Relaxed structures: AgMg(110) on ZrO2(001) (tetragonal zirconia structure)

The metal film is strained to fit the substrate, and the learned potential PET-MAD placed it. DFT then relaxed the substrate's upper half and the film's two nearest planes, with the rest of the film rigid.

The interface (20 Ag, 20 Mg, 48 O and 24 Zr atoms), relaxed in r2SCAN+rVV10:
112
Lattice="3.5935 7.187 0 -7.187 7.187 0 0 0 29.9493" pbc="T T F"
O -1.832 3.592 5.5
O 1.761 3.592 5.5
O -5.426 7.185 5.5
O -1.832 7.185 5.5
O 1.761 7.185 5.5
O -1.832 10.779 5.5
Zr -0.037 3.592 6.444
Zr -3.631 7.185 6.444
Zr -0.037 7.185 6.444
Zr 3.556 7.185 6.444
Zr -3.631 10.779 6.444
Zr -0.037 10.779 6.444
O -0.031 1.795 7.387
O -3.624 5.389 7.387
O -0.031 5.389 7.387
O -3.624 8.982 7.387
O -0.031 8.982 7.387
O -3.624 12.576 7.387
O -1.819 3.592 8.101
O 1.775 3.592 8.101
O -5.412 7.186 8.101
O -1.819 7.186 8.101
O 1.775 7.186 8.101
O -1.819 10.779 8.101
Zr -1.796 1.796 9.085
Zr -5.389 5.389 9.085
Zr -1.796 5.389 9.085
Zr 1.798 5.389 9.085
Zr -5.389 8.983 9.085
Zr -1.796 8.983 9.085
O 0 1.797 10.118
O -3.594 5.39 10.118
O 0 5.39 10.118
O -3.593 8.984 10.118
O 0 8.984 10.118
O -3.593 12.577 10.118
O -1.77 7.128 10.722
O -5.374 10.754 10.742
O -1.8 10.776 10.73
O -1.811 3.626 10.772
O 1.793 7.184 10.766
O -5.421 7.253 10.753
Zr -3.584 7.178 11.637
Zr 0.015 3.592 11.678
Zr -0.013 0.071 11.787
Zr -3.628 3.652 11.763
Zr 0 7.123 11.773
Zr -3.564 10.728 11.757
O -3.998 5.486 12.606
O -3.312 8.89 12.616
O -0.06 8.977 12.673
O -3.602 12.583 12.679
O -0.213 1.919 12.787
O 0.112 5.281 12.785
O 1.755 7.189 13.415
O -2.147 3.784 13.528
O -1.638 7.025 13.496
O -5.188 10.603 13.472
O -1.852 10.774 13.504
O -5.701 7.352 13.56
Zr 2.005 5.329 14.231
Zr 1.48 9.045 14.246
Zr -5.298 5.464 14.319
Zr -2.008 8.902 14.317
Zr -1.507 5.367 14.656
Zr -5.798 9.037 14.658
O -3.53 5.73 15.212
O -3.776 8.688 15.219
O -0.566 2.225 15.44
O 0.458 4.978 15.43
O -0.182 8.914 15.354
O -3.532 12.619 15.36
Mg -3.656 7.196 16.687
Mg -1.311 2.764 17.333
Mg 1.183 4.453 17.327
Mg -0.671 8.531 17.278
Mg -3.045 13.026 17.281
Ag -4.092 4.266 17.524
Ag -3.227 10.111 17.53
Ag -1.407 5.75 17.607
Ag -5.913 8.64 17.61
Ag 1.743 7.199 17.78
Ag -4.983 6.518 19.52
Ag -2.328 7.876 19.528
Ag -0.063 3.606 19.693
Ag 0.667 9.3 19.663
Ag -4.391 12.282 19.666
Mg -0.327 0.749 19.848
Mg 0.2 6.461 19.842
Mg -1.861 10.792 19.787
Mg -2.611 4.959 19.854
Mg -4.705 9.436 19.856
Mg -1.502 2.889 22.088
Ag -4.018 4.327 22.088
Mg 1.372 4.327 22.088
Ag -1.143 5.764 22.088
Mg -3.658 7.201 22.088
Ag 1.732 7.201 22.088
Ag -6.174 8.639 22.088
Mg -0.784 8.639 22.088
Ag -3.299 10.076 22.088
Mg -2.94 12.951 22.088
Mg -0.424 0.733 24.412
Ag -0.065 3.608 24.412
Mg -2.58 5.045 24.412
Ag -5.096 6.483 24.412
Mg 0.294 6.483 24.412
Ag -2.221 7.92 24.412
Mg -4.737 9.357 24.412
Ag 0.654 9.357 24.412
Mg -1.862 10.795 24.412
Ag -4.377 12.232 24.412

The substrate's slab alone (48 O and 24 Zr atoms), relaxed in r2SCAN+rVV10:
72
Lattice="3.5935 7.187 0 -7.187 7.187 0 0 0 29.9493" pbc="T T F"
O -1.832 3.592 5.5
O 1.761 3.592 5.5
O -5.426 7.185 5.5
O -1.832 7.185 5.5
O 1.761 7.185 5.5
O -1.832 10.779 5.5
Zr -0.037 3.592 6.444
Zr -3.631 7.185 6.444
Zr -0.037 7.185 6.444
Zr 3.556 7.185 6.444
Zr -3.631 10.779 6.444
Zr -0.037 10.779 6.444
O -0.031 1.795 7.387
O -3.624 5.389 7.387
O -0.031 5.389 7.387
O -3.624 8.982 7.387
O -0.031 8.982 7.387
O -3.624 12.576 7.387
O -1.819 3.592 8.101
O 1.775 3.592 8.101
O -5.412 7.186 8.101
O -1.819 7.186 8.101
O 1.775 7.186 8.101
O -1.819 10.779 8.101
Zr -1.796 1.796 9.085
Zr -5.389 5.389 9.085
Zr -1.796 5.389 9.085
Zr 1.798 5.389 9.085
Zr -5.389 8.983 9.085
Zr -1.796 8.983 9.085
O 0 1.797 10.118
O -3.594 5.39 10.118
O 0 5.39 10.118
O -3.593 8.984 10.118
O 0 8.984 10.118
O -3.593 12.577 10.118
O -1.802 3.594 10.739
O 1.791 3.592 10.738
O -5.393 7.189 10.742
O -1.8 7.187 10.734
O 1.793 7.188 10.738
O -1.803 10.78 10.739
Zr -3.591 3.594 11.733
Zr 0.004 3.594 11.732
Zr -7.182 7.185 11.733
Zr -3.584 7.183 11.734
Zr 0.004 7.184 11.731
Zr -3.592 10.781 11.733
O -0.018 1.798 12.698
O -3.763 5.389 12.688
O -0.15 5.389 12.692
O -3.606 8.983 12.69
O -0.016 8.982 12.69
O -3.755 12.576 12.688
O -1.914 3.595 13.472
O 1.692 3.589 13.474
O -5.506 7.185 13.475
O -1.918 7.18 13.456
O 1.687 7.187 13.474
O -1.907 10.778 13.478
Zr -5.238 5.388 14.398
Zr -1.643 5.392 14.395
Zr 1.948 5.389 14.395
Zr -5.743 8.98 14.405
Zr -2.149 8.978 14.4
Zr 1.446 8.984 14.404
O -0.329 1.807 15.341
O -3.476 5.392 15.332
O 0.116 5.395 15.334
O -3.916 8.978 15.333
O -0.323 8.966 15.331
O -3.477 12.576 15.33

The strained film alone (20 Ag and 20 Mg atoms), relaxed in r2SCAN+rVV10:
40
Lattice="3.5935 7.187 0 -7.187 7.187 0 0 0 29.9493" pbc="T T F"
Mg -1.483 2.888 17.346
Mg 1.352 4.325 17.343
Mg -3.658 7.2 17.287
Mg -0.763 8.622 17.335
Mg -2.951 12.947 17.335
Ag -4.027 4.306 17.52
Ag -3.285 10.076 17.522
Ag -1.165 5.765 17.554
Ag 1.741 7.198 17.58
Ag -6.157 8.627 17.557
Ag -0.062 3.603 19.719
Ag -5.078 6.498 19.695
Ag -2.231 7.9 19.703
Ag 0.653 9.339 19.713
Ag -4.376 12.243 19.711
Mg -0.416 0.736 19.806
Mg -2.589 5.028 19.787
Mg 0.29 6.472 19.801
Mg -4.723 9.367 19.787
Mg -1.861 10.793 19.78
Mg -1.502 2.889 22.088
Ag -4.018 4.327 22.088
Mg 1.372 4.327 22.088
Ag -1.143 5.764 22.088
Mg -3.658 7.201 22.088
Ag 1.732 7.201 22.088
Ag -6.174 8.639 22.088
Mg -0.784 8.639 22.088
Ag -3.299 10.076 22.088
Mg -2.94 12.951 22.088
Mg -0.424 0.733 24.412
Ag -0.065 3.608 24.412
Mg -2.58 5.045 24.412
Ag -5.096 6.483 24.412
Mg 0.294 6.483 24.412
Ag -2.221 7.92 24.412
Mg -4.737 9.357 24.412
Ag 0.654 9.357 24.412
Mg -1.862 10.795 24.412
Ag -4.377 12.232 24.412

The substrate's slab alone (48 O and 24 Zr atoms), relaxed in r2SCAN+rVV10:
72
Lattice="3.5935 7.187 0 -7.187 7.187 0 0 0 29.9493" pbc="T T F"
O -1.832 3.592 5.5
O 1.761 3.592 5.5
O -5.426 7.185 5.5
O -1.832 7.185 5.5
O 1.761 7.185 5.5
O -1.832 10.779 5.5
Zr -0.037 3.592 6.444
Zr -3.631 7.185 6.444
Zr -0.037 7.185 6.444
Zr 3.556 7.185 6.444
Zr -3.631 10.779 6.444
Zr -0.037 10.779 6.444
O -0.031 1.795 7.387
O -3.624 5.389 7.387
O -0.031 5.389 7.387
O -3.624 8.982 7.387
O -0.031 8.982 7.387
O -3.624 12.576 7.387
O -1.819 3.592 8.101
O 1.775 3.592 8.101
O -5.412 7.186 8.101
O -1.819 7.186 8.101
O 1.775 7.186 8.101
O -1.819 10.779 8.101
Zr -1.796 1.796 9.085
Zr -5.389 5.389 9.085
Zr -1.796 5.389 9.085
Zr 1.798 5.389 9.085
Zr -5.389 8.983 9.085
Zr -1.796 8.983 9.085
O 0 1.797 10.118
O -3.594 5.39 10.118
O 0 5.39 10.118
O -3.593 8.984 10.118
O 0 8.984 10.118
O -3.593 12.577 10.118
O -1.798 3.593 10.73
O 1.796 3.593 10.73
O -5.391 7.187 10.73
O -1.798 7.187 10.73
O 1.795 7.187 10.73
O -1.798 10.78 10.73
Zr -0.001 3.588 11.728
Zr -3.595 7.181 11.728
Zr -0.001 7.181 11.728
Zr -3.595 10.775 11.728
Zr -0.001 10.775 11.728
Zr -3.595 14.368 11.728
O -0.005 1.791 12.699
O -3.599 5.385 12.699
O -0.005 5.385 12.699
O -3.599 8.978 12.699
O -0.005 8.978 12.699
O -3.599 12.572 12.699
O -1.808 3.587 13.439
O 1.786 3.587 13.439
O -5.401 7.181 13.439
O -1.808 7.181 13.439
O 1.786 7.181 13.439
O -1.808 10.774 13.439
Zr -1.816 5.384 14.374
Zr 1.777 5.384 14.374
Zr -5.41 8.978 14.374
Zr -1.816 8.978 14.374
Zr 1.777 8.978 14.374
Zr -1.816 12.571 14.374
O -0.018 1.79 15.314
O -3.611 5.384 15.314
O -0.018 5.384 15.314
O -3.611 8.977 15.314
O -0.018 8.977 15.314
O -3.611 12.571 15.314

The strained film alone (20 Ag and 20 Mg atoms), relaxed in r2SCAN+rVV10:
40
Lattice="3.5935 7.187 0 -7.187 7.187 0 0 0 29.9493" pbc="T T F"
Mg -1.442 2.921 17.306
Mg 1.433 4.359 17.306
Mg -3.598 7.233 17.306
Mg -0.723 8.671 17.306
Mg -2.879 12.983 17.306
Ag -3.955 4.359 17.492
Ag -1.08 5.796 17.492
Ag 1.795 7.234 17.492
Ag -6.111 8.671 17.492
Ag -3.236 10.108 17.492
Ag -0.009 3.641 19.669
Ag -5.04 6.516 19.669
Ag -2.165 7.953 19.669
Ag 0.71 9.391 19.669
Ag -4.321 12.266 19.669
Mg -0.366 0.768 19.76
Mg -2.522 5.08 19.76
Mg 0.353 6.517 19.76
Mg -4.678 9.392 19.76
Mg -1.803 10.829 19.76
Mg -1.447 2.923 22.073
Ag -3.962 4.361 22.073
Mg 1.428 4.361 22.073
Ag -1.087 5.798 22.073
Mg -3.603 7.236 22.073
Ag 1.787 7.236 22.073
Ag -6.118 8.673 22.073
Mg -0.728 8.673 22.073
Ag -3.244 10.11 22.073
Mg -2.884 12.985 22.073
Mg -0.369 0.767 24.398
Ag -0.009 3.642 24.398
Mg -2.525 5.079 24.398
Ag -5.04 6.517 24.398
Mg 0.35 6.517 24.398
Ag -2.165 7.954 24.398
Mg -4.681 9.392 24.398
Ag 0.709 9.392 24.398
Mg -1.806 10.829 24.398
Ag -4.322 12.266 24.398
